Relaxed structures from a DFT study of the ligand transfer F* + BCl3 → Cl* + BFCl2, which hands Cl to a top Zr atom (originally bonded to 5 F and 3 O; already with 2 Cl in place of as many F) on fluorinated monoclinic ZrO2(-111), with 18.0 F per nm²

They can include metastable forms and reference structures, such as a clean host or a free molecule. Learned potentials proposed many of the starting structures, and made any amorphous part.

A slab (Cl2F46O48Zr36), relaxed in r2SCAN+rVV10 with the first 48 atoms held:
132
Lattice="11.9703 0 0 -4.9808 11.1149 0 0 0 27.5" pbc="T T F"
F 9.416 1.998 6.005
F 3.769 5.708 6.004
F -1.879 9.416 6
F 6.556 1.361 6.582
F 0.907 5.067 6.582
F 7.224 8.771 6.582
F 2.499 2.951 6.812
F 8.819 6.657 6.812
F 3.168 10.36 6.813
F -0.054 2.424 6.918
F 6.268 6.127 6.92
F 0.618 9.832 6.919
F 1.662 0.015 7.116
F 7.983 3.722 7.116
F 2.332 7.427 7.116
F 10.669 0.321 7.457
F 5.018 4.027 7.456
F -0.633 7.733 7.457
Zr 9.733 2.516 7.792
Zr 4.082 6.221 7.793
Zr -1.568 9.925 7.79
O 4.276 0.652 7.855
O -1.375 4.358 7.854
O 4.945 8.062 7.856
Zr 6.382 0.217 8.083
Zr 0.73 3.923 8.081
Zr 7.05 7.628 8.082
Zr 3.832 2.529 8.253
Zr -1.818 6.235 8.253
Zr 4.502 9.94 8.254
F 8.421 0.907 8.529
F 2.77 4.612 8.528
F -2.88 8.319 8.529
Zr 0.496 0.382 8.725
Zr 6.815 4.087 8.724
Zr 1.165 7.793 8.724
F 1.828 2.098 8.913
F 8.149 5.802 8.914
F 2.499 9.507 8.915
O 5.924 2.207 8.965
O 0.273 5.912 8.964
O 6.593 9.617 8.966
O -0.662 2.122 9.224
O 5.658 5.827 9.225
O 0.008 9.533 9.225
O 8.57 3.279 9.473
O 2.92 6.984 9.473
O -2.73 10.69 9.473
O 3.85 2.977 10.196
O -1.801 6.663 10.201
O 4.526 10.37 10.192
O 6.653 0.254 10.51
O 1.002 3.953 10.525
O 7.337 7.629 10.522
O 0.222 0.286 10.839
O 6.552 3.998 10.844
O 0.891 7.7 10.837
Zr 5.527 2.036 11.144
Zr -0.083 5.728 11.122
Zr 6.242 9.419 11.122
O 4.239 0.46 11.281
Zr -0.287 2.366 11.341
O -1.405 4.17 11.332
O 4.931 7.871 11.299
Zr 0.384 9.783 11.342
Zr 6.04 6.059 11.352
Zr 8.611 3.547 11.542
Zr 2.96 7.264 11.541
Zr -2.694 10.943 11.543
O 9.71 1.739 11.571
O 4.072 5.453 11.562
O -1.569 9.137 11.592
Zr 8.421 0.163 11.709
Zr 2.791 3.888 11.762
Zr -2.881 7.571 11.764
O 1.769 1.908 12.018
O 2.434 9.333 12.022
O 8.118 5.584 12.086
O 7.304 1.968 12.383
O 1.68 5.682 12.38
O -3.973 9.353 12.362
O 4.467 2.927 12.693
O -1.171 6.629 12.674
O 5.169 10.341 12.66
O -0.276 2.621 13.413
O 6.074 6.306 13.408
O 0.464 10.164 13.412
O 2.666 0.084 13.646
O 3.347 7.568 13.626
O 8.924 3.702 13.744
O 3.127 11.109 13.846
F 0.199 0.09 13.94
O 2.37 3.7 13.898
O -3.248 7.385 13.925
F 0.833 7.584 13.895
Zr 1.511 1.813 14.111
F 6.427 3.782 14.154
Zr 7.796 5.508 14.209
Zr 2.184 9.262 14.163
F 6.235 8.691 14.347
F -0.078 4.973 14.35
F 5.54 1.427 14.525
Zr 7.676 1.955 14.623
Zr -1.144 7.098 14.598
Zr 5.202 10.793 14.599
Zr 4.392 3.417 14.72
Zr 1.939 5.736 14.753
Zr -3.68 9.38 14.799
O 4.011 5.353 14.91
O 9.741 1.554 15.037
O -1.574 8.978 14.961
Zr 4.885 7.158 15.11
Zr -0.736 10.839 15.119
Zr -1.357 3.39 15.171
F 3.218 1.842 15.423
F -2.276 5.568 15.376
F 3.988 9.342 15.428
F 0.355 2.131 15.743
F 6.644 6.073 15.778
F 0.983 9.579 15.757
F 2.689 7.288 15.899
F 0.234 6.676 16.009
F 6.533 10.349 16.044
F -2.885 10.84 15.983
F 7.379 0.815 16.145
F 1.898 4.572 16.259
F 8.15 8.25 16.314
F 5.219 3.257 16.431
Cl 8.141 3.608 16.47
F 4.542 0.183 16.919
F 5.1 7.616 16.928
Cl -0.84 3.987 17.402

A slab (BCl5F46O48Zr36), relaxed in r2SCAN+rVV10 with the first 48 atoms held:
136
Lattice="11.9703 0 0 -4.9808 11.1149 0 0 0 27.5" pbc="T T F"
F 9.416 1.998 6.005
F 3.769 5.708 6.004
F -1.879 9.416 6
F 6.556 1.361 6.582
F 0.907 5.067 6.582
F 7.224 8.771 6.582
F 2.499 2.951 6.812
F 8.819 6.657 6.812
F 3.168 10.36 6.813
F -0.054 2.424 6.918
F 6.268 6.127 6.92
F 0.618 9.832 6.919
F 1.662 0.015 7.116
F 7.983 3.722 7.116
F 2.332 7.427 7.116
F 10.669 0.321 7.457
F 5.018 4.027 7.456
F -0.633 7.733 7.457
Zr 9.733 2.516 7.792
Zr 4.082 6.221 7.793
Zr -1.568 9.925 7.79
O 4.276 0.652 7.855
O -1.375 4.358 7.854
O 4.945 8.062 7.856
Zr 6.382 0.217 8.083
Zr 0.73 3.923 8.081
Zr 7.05 7.628 8.082
Zr 3.832 2.529 8.253
Zr -1.818 6.235 8.253
Zr 4.502 9.94 8.254
F 8.421 0.907 8.529
F 2.77 4.612 8.528
F -2.88 8.319 8.529
Zr 0.496 0.382 8.725
Zr 6.815 4.087 8.724
Zr 1.165 7.793 8.724
F 1.828 2.098 8.913
F 8.149 5.802 8.914
F 2.499 9.507 8.915
O 5.924 2.207 8.965
O 0.273 5.912 8.964
O 6.593 9.617 8.966
O -0.662 2.122 9.224
O 5.658 5.827 9.225
O 0.008 9.533 9.225
O 8.57 3.279 9.473
O 2.92 6.984 9.473
O -2.73 10.69 9.473
O 3.849 2.976 10.196
O -1.8 6.664 10.2
O 4.527 10.369 10.196
O 6.655 0.254 10.514
O 1.001 3.953 10.522
O 7.336 7.632 10.522
O 0.221 0.286 10.839
O 6.551 3.997 10.843
O 0.891 7.701 10.837
Zr 5.526 2.036 11.144
Zr -0.083 5.727 11.121
Zr 6.242 9.421 11.127
O 4.238 0.461 11.282
Zr -0.287 2.366 11.341
O -1.406 4.17 11.326
O 4.931 7.871 11.304
Zr 0.386 9.783 11.342
Zr 6.04 6.06 11.35
Zr 8.612 3.549 11.54
Zr 2.96 7.262 11.54
Zr -2.694 10.944 11.543
O 9.711 1.739 11.572
O 4.072 5.453 11.558
O -1.568 9.139 11.591
Zr 8.424 0.16 11.715
Zr 2.791 3.888 11.761
Zr -2.879 7.571 11.761
O 1.769 1.909 12.017
O 2.437 9.33 12.023
O 8.117 5.585 12.079
O 7.306 1.968 12.386
O 1.679 5.68 12.377
O -3.972 9.354 12.363
O 4.468 2.933 12.69
O -1.171 6.625 12.672
O 5.168 10.339 12.674
O -0.273 2.637 13.411
O 6.071 6.3 13.407
O 0.468 10.167 13.408
O 2.662 0.086 13.648
O 3.342 7.556 13.629
O 8.921 3.709 13.739
F 0.195 0.103 13.922
O 2.372 3.702 13.898
O -3.247 7.382 13.916
F 0.832 7.581 13.891
O 3.125 11.103 13.852
Zr 1.509 1.818 14.11
F 6.429 3.781 14.157
Zr 7.796 5.51 14.203
Zr 2.184 9.257 14.162
F 6.238 8.679 14.342
F -0.077 4.977 14.356
F 5.529 1.431 14.505
Zr 7.676 1.954 14.604
Zr -1.145 7.095 14.597
Zr 5.21 10.79 14.617
Zr 4.392 3.415 14.721
Zr 1.942 5.74 14.751
Zr -3.673 9.38 14.79
O 4.013 5.351 14.916
O -1.566 8.977 14.939
O 9.736 1.557 14.999
Zr 4.889 7.155 15.111
Zr -0.733 10.839 15.118
Zr -1.36 3.393 15.17
F 3.212 1.845 15.426
F -2.281 5.567 15.378
F 3.995 9.329 15.421
F 0.34 2.112 15.741
F 0.968 9.562 15.746
F 6.646 6.064 15.778
F 2.689 7.287 15.905
F 0.235 6.683 16.01
F 6.606 10.324 16.013
F -2.851 10.824 15.992
F 7.331 0.808 16.126
F 1.899 4.574 16.258
F 8.183 8.229 16.298
F 5.223 3.248 16.431
Cl 8.153 3.584 16.47
F 4.573 0.2 16.913
F 5.108 7.613 16.929
Cl -0.833 3.989 17.398
Cl 9.705 0.361 18.108
Cl 2.443 9.56 18.532
B 8.054 0.058 18.643
Cl 7.131 1.342 19.343

A slab (BCl5F46O48Zr36), relaxed in r2SCAN+rVV10 with the first 48 atoms held:
136
Lattice="11.9703 0 0 -4.9808 11.1149 0 0 0 27.5" pbc="T T F"
F 9.416 1.998 6.005
F 3.769 5.708 6.004
F -1.879 9.416 6
F 6.556 1.361 6.582
F 0.907 5.067 6.582
F 7.224 8.771 6.582
F 2.499 2.951 6.812
F 8.819 6.657 6.812
F 3.168 10.36 6.813
F -0.054 2.424 6.918
F 6.268 6.127 6.92
F 0.618 9.832 6.919
F 1.662 0.015 7.116
F 7.983 3.722 7.116
F 2.332 7.427 7.116
F 10.669 0.321 7.457
F 5.018 4.027 7.456
F -0.633 7.733 7.457
Zr 9.733 2.516 7.792
Zr 4.082 6.221 7.793
Zr -1.568 9.925 7.79
O 4.276 0.652 7.855
O -1.375 4.358 7.854
O 4.945 8.062 7.856
Zr 6.382 0.217 8.083
Zr 0.73 3.923 8.081
Zr 7.05 7.628 8.082
Zr 3.832 2.529 8.253
Zr -1.818 6.235 8.253
Zr 4.502 9.94 8.254
F 8.421 0.907 8.529
F 2.77 4.612 8.528
F -2.88 8.319 8.529
Zr 0.496 0.382 8.725
Zr 6.815 4.087 8.724
Zr 1.165 7.793 8.724
F 1.828 2.098 8.913
F 8.149 5.802 8.914
F 2.499 9.507 8.915
O 5.924 2.207 8.965
O 0.273 5.912 8.964
O 6.593 9.617 8.966
O -0.662 2.122 9.224
O 5.658 5.827 9.225
O 0.008 9.533 9.225
O 8.57 3.279 9.473
O 2.92 6.984 9.473
O -2.73 10.69 9.473
O 3.849 2.976 10.197
O -1.8 6.662 10.201
O 4.526 10.371 10.192
O 6.652 0.254 10.511
O 1.002 3.953 10.526
O 7.338 7.629 10.522
O 0.222 0.287 10.838
O 6.552 3.998 10.844
O 0.891 7.7 10.837
Zr 5.526 2.036 11.145
Zr -0.083 5.728 11.123
Zr 6.242 9.42 11.121
O 4.239 0.46 11.282
Zr -0.287 2.366 11.343
O -1.405 4.169 11.332
O 4.931 7.871 11.297
Zr 0.384 9.783 11.342
Zr 6.04 6.059 11.351
Zr 8.611 3.547 11.543
Zr 2.96 7.264 11.54
Zr -2.695 10.944 11.542
O 9.711 1.739 11.573
O 4.071 5.453 11.561
O -1.568 9.138 11.593
Zr 8.42 0.162 11.708
Zr 2.79 3.887 11.764
Zr -2.88 7.571 11.763
O 1.769 1.907 12.021
O 2.433 9.333 12.022
O 8.12 5.584 12.085
O 7.305 1.968 12.384
O 1.68 5.683 12.383
O -3.974 9.353 12.361
O 4.468 2.929 12.693
O -1.17 6.63 12.674
O 5.167 10.341 12.657
O -0.274 2.624 13.414
O 6.073 6.301 13.407
O 0.465 10.165 13.413
O 2.664 0.078 13.644
O 3.354 7.571 13.622
O 8.924 3.702 13.745
O 3.127 11.108 13.848
F 0.195 0.095 13.931
O 2.37 3.699 13.902
O -3.248 7.387 13.922
F 0.833 7.586 13.894
Zr 1.511 1.811 14.115
F 6.428 3.783 14.159
Zr 7.798 5.508 14.208
Zr 2.187 9.259 14.167
F 6.234 8.687 14.336
F -0.078 4.975 14.352
F 5.545 1.432 14.525
Zr 7.679 1.955 14.623
Zr -1.146 7.103 14.598
Zr 5.202 10.795 14.594
Zr 4.393 3.422 14.721
Zr 1.935 5.737 14.755
Zr -3.683 9.383 14.792
O 4.006 5.358 14.91
O 9.742 1.554 15.039
O -1.577 8.983 14.969
Zr 4.887 7.159 15.105
Zr -0.732 10.841 15.112
Zr -1.357 3.391 15.175
F 3.228 1.838 15.41
F -2.279 5.573 15.374
F 3.994 9.343 15.429
F 0.351 2.128 15.745
F 6.648 6.08 15.777
F 0.985 9.581 15.757
F 2.674 7.302 15.887
F 0.23 6.68 16.01
F 6.542 10.335 16.029
F -2.902 10.861 15.975
F 7.38 0.818 16.147
F 1.899 4.576 16.263
F 8.152 8.254 16.309
F 5.206 3.264 16.439
Cl 8.141 3.61 16.471
F 4.547 0.184 16.912
F 5.081 7.597 16.93
Cl -0.838 4.006 17.396
Cl 2.277 2.03 18.598
B 1.414 0.553 18.915
Cl 11.642 0.559 18.958
Cl -2.702 10.189 19.217

A slab (Cl3F45O48Zr36), relaxed in r2SCAN+rVV10 with the first 48 atoms held:
132
Lattice="11.9703 0 0 -4.9808 11.1149 0 0 0 27.5" pbc="T T F"
F 9.416 1.998 6.005
F 3.769 5.708 6.004
F -1.879 9.416 6
F 6.556 1.361 6.582
F 0.907 5.067 6.582
F 7.224 8.771 6.582
F 2.499 2.951 6.812
F 8.819 6.657 6.812
F 3.168 10.36 6.813
F -0.054 2.424 6.918
F 6.268 6.127 6.92
F 0.618 9.832 6.919
F 1.662 0.015 7.116
F 7.983 3.722 7.116
F 2.332 7.427 7.116
F 10.669 0.321 7.457
F 5.018 4.027 7.456
F -0.633 7.733 7.457
Zr 9.733 2.516 7.792
Zr 4.082 6.221 7.793
Zr -1.568 9.925 7.79
O 4.276 0.652 7.855
O -1.375 4.358 7.854
O 4.945 8.062 7.856
Zr 6.382 0.217 8.083
Zr 0.73 3.923 8.081
Zr 7.05 7.628 8.082
Zr 3.832 2.529 8.253
Zr -1.818 6.235 8.253
Zr 4.502 9.94 8.254
F 8.421 0.907 8.529
F 2.77 4.612 8.528
F -2.88 8.319 8.529
Zr 0.496 0.382 8.725
Zr 6.815 4.087 8.724
Zr 1.165 7.793 8.724
F 1.828 2.098 8.913
F 8.149 5.802 8.914
F 2.499 9.507 8.915
O 5.924 2.207 8.965
O 0.273 5.912 8.964
O 6.593 9.617 8.966
O -0.662 2.122 9.224
O 5.658 5.827 9.225
O 0.008 9.533 9.225
O 8.57 3.279 9.473
O 2.92 6.984 9.473
O -2.73 10.69 9.473
O 3.822 2.977 10.21
O -1.802 6.61 10.21
O 4.534 10.389 10.163
O 6.587 0.255 10.484
O 0.983 3.924 10.535
O 7.366 7.642 10.501
O 0.239 0.274 10.803
O 6.539 4.01 10.847
O 0.888 7.702 10.844
Zr -0.062 5.702 11.134
Zr 6.252 9.4 11.08
Zr 5.482 2.063 11.166
O 4.934 7.872 11.194
Zr -0.332 2.295 11.321
Zr 6.036 6.071 11.331
O 4.207 0.472 11.381
Zr 0.373 9.783 11.378
O 9.647 1.74 11.508
O -1.357 4.105 11.532
Zr 2.965 7.278 11.542
Zr 8.362 0.167 11.626
Zr 8.581 3.558 11.583
O 4.085 5.469 11.571
O -1.588 9.159 11.605
Zr -2.713 10.955 11.552
Zr 2.785 3.899 11.812
Zr -2.869 7.56 11.752
O 8.122 5.62 12.049
O 2.422 9.367 12.005
O 1.745 1.95 12.095
O 7.234 1.975 12.357
O 1.713 5.687 12.368
O -4.002 9.38 12.387
O -1.138 6.641 12.641
O 5.159 10.311 12.564
O 4.445 2.982 12.737
O -0.4 1.412 13.327
O 6.115 6.439 13.385
O 3.508 7.743 13.547
O 0.542 10.22 13.455
O 8.206 0.115 13.748
O 8.641 3.707 13.712
O 2.469 0.007 13.752
O -3.197 7.367 13.896
F 0.926 7.577 13.94
O 2.258 3.647 13.971
Zr 1.386 1.739 14.164
Zr 7.798 5.508 14.191
Zr 2.292 9.313 14.191
F -0.014 5.01 14.295
Zr 5.354 11.061 14.332
F 6.327 3.823 14.409
F 6.323 8.947 14.51
F 5.456 1.486 14.572
Zr 7.664 1.995 14.576
Zr -1.109 6.912 14.595
Zr -3.447 9.31 14.734
Zr 4.276 3.407 14.819
O 3.978 5.395 14.812
Zr 1.89 5.69 14.858
O -1.397 8.86 14.853
Zr 4.923 7.222 15.027
O 9.669 1.665 15.187
Zr -0.617 10.783 15.241
F 4.118 9.576 15.343
F -4.697 11.081 15.27
F 3.125 1.752 15.476
F -2.416 5.599 15.472
F 0.218 2.535 15.781
F 6.641 6.058 15.767
F 2.733 7.4 15.786
F 1.048 9.531 15.798
F 7.316 0.756 16.039
F 0.291 6.61 16.068
F -2.479 10.529 16.192
F 8.104 8.356 16.325
F 2.022 4.568 16.397
F 4.979 3.334 16.587
F 5.116 7.712 16.847
Zr 10.406 2.639 16.852
Cl 8.059 3.46 16.852
F 4.801 0.274 16.964
Cl -0.817 4.457 18.117
Cl 10.569 0.746 18.169
